Relaxed structures: Ge/Si0.9375Ge0.0625 on Si0.5Ge0.5(001)

Each layer is strained to the substrate's lattice, and an alloy is one quasirandom cell.

A superlattice of the two layers (Ge50Si46), relaxed in r2SCAN:
96
Lattice="7.8362 0 0 0 7.8362 0 0 0 33.3022" pbc="T T T"
Ge 3.918 -0.001 0.695
Ge 0 3.92 0.697
Ge 3.918 3.919 0.693
Ge 0 7.834 0.698
Ge 1.96 3.919 2.136
Ge 5.876 3.919 2.136
Ge 1.96 7.835 2.137
Ge 5.876 7.835 2.137
Ge 1.959 1.959 3.571
Ge 5.877 1.959 3.571
Ge 1.96 5.877 3.572
Ge 5.876 5.877 3.572
Ge 0 1.959 5.007
Ge 3.918 1.959 5.008
Ge 0 5.877 5.008
Ge 3.918 5.877 5.009
Ge 0 0 6.444
Ge 3.918 0 6.444
Ge 0 3.918 6.444
Ge 3.918 3.918 6.445
Ge 1.959 0 7.881
Ge 5.877 0 7.881
Ge 1.959 3.918 7.881
Ge 5.877 3.918 7.881
Ge 1.959 1.959 9.317
Ge 5.877 1.959 9.317
Ge 1.959 5.877 9.317
Ge 5.877 5.877 9.317
Ge 0 1.959 10.753
Ge 3.918 1.959 10.753
Ge 0 5.877 10.754
Ge 3.918 5.877 10.753
Ge 0 0.001 12.19
Ge 3.918 0 12.19
Ge 0 3.917 12.19
Ge 3.918 3.918 12.19
Ge 1.959 -0.001 13.627
Ge 5.877 -0.001 13.626
Ge 1.959 3.919 13.627
Ge 5.877 3.919 13.626
Ge 1.959 1.959 15.063
Ge 5.877 1.959 15.062
Ge 1.96 5.877 15.064
Ge 5.876 5.877 15.063
Ge 3.919 1.958 16.503
Ge 7.835 1.958 16.504
Ge 3.919 5.878 16.503
Ge 7.835 5.878 16.503
Si -0.001 0 17.886
Si 3.919 0.001 17.885
Si 3.92 3.917 17.882
Si 7.834 3.918 17.883
Si 1.96 0 19.214
Si 5.876 0 19.216
Si 1.96 3.918 19.205
Si 5.876 3.918 19.216
Si 1.959 1.964 20.545
Si 1.96 5.872 20.546
Si 5.877 1.959 20.554
Si 5.876 5.877 20.555
Si 0.004 1.963 21.882
Si 3.914 1.963 21.889
Si 0.004 5.873 21.887
Si 3.914 5.873 21.89
Si 0.025 0.005 23.207
Si 3.893 0 23.215
Si 0.001 3.913 23.229
Si 3.917 3.918 23.237
Si 1.955 0.004 24.571
Ge 5.882 0.004 24.571
Si 1.955 3.914 24.572
Si 5.881 3.914 24.572
Si 1.958 1.96 25.919
Si 5.878 1.984 25.94
Si 1.934 5.876 25.898
Si 5.902 5.852 25.919
Si 0.004 1.963 27.267
Si 3.914 1.963 27.268
Si 0.004 5.873 27.266
Ge 3.914 5.873 27.267
Si 0 0.001 28.601
Si 3.918 0.025 28.623
Si 0.005 3.917 28.61
Si 3.913 3.893 28.632
Si 1.955 0.005 29.948
Si 5.881 0.004 29.948
Si 5.881 3.914 29.95
Si 1.955 3.914 29.959
Si 1.953 1.957 31.295
Si 5.883 1.959 31.291
Si 1.959 5.879 31.285
Si 5.877 5.878 31.282
Si -0.001 1.958 32.625
Si 3.919 1.958 32.616
Si -0.001 5.878 32.615
Si 3.919 5.878 32.614
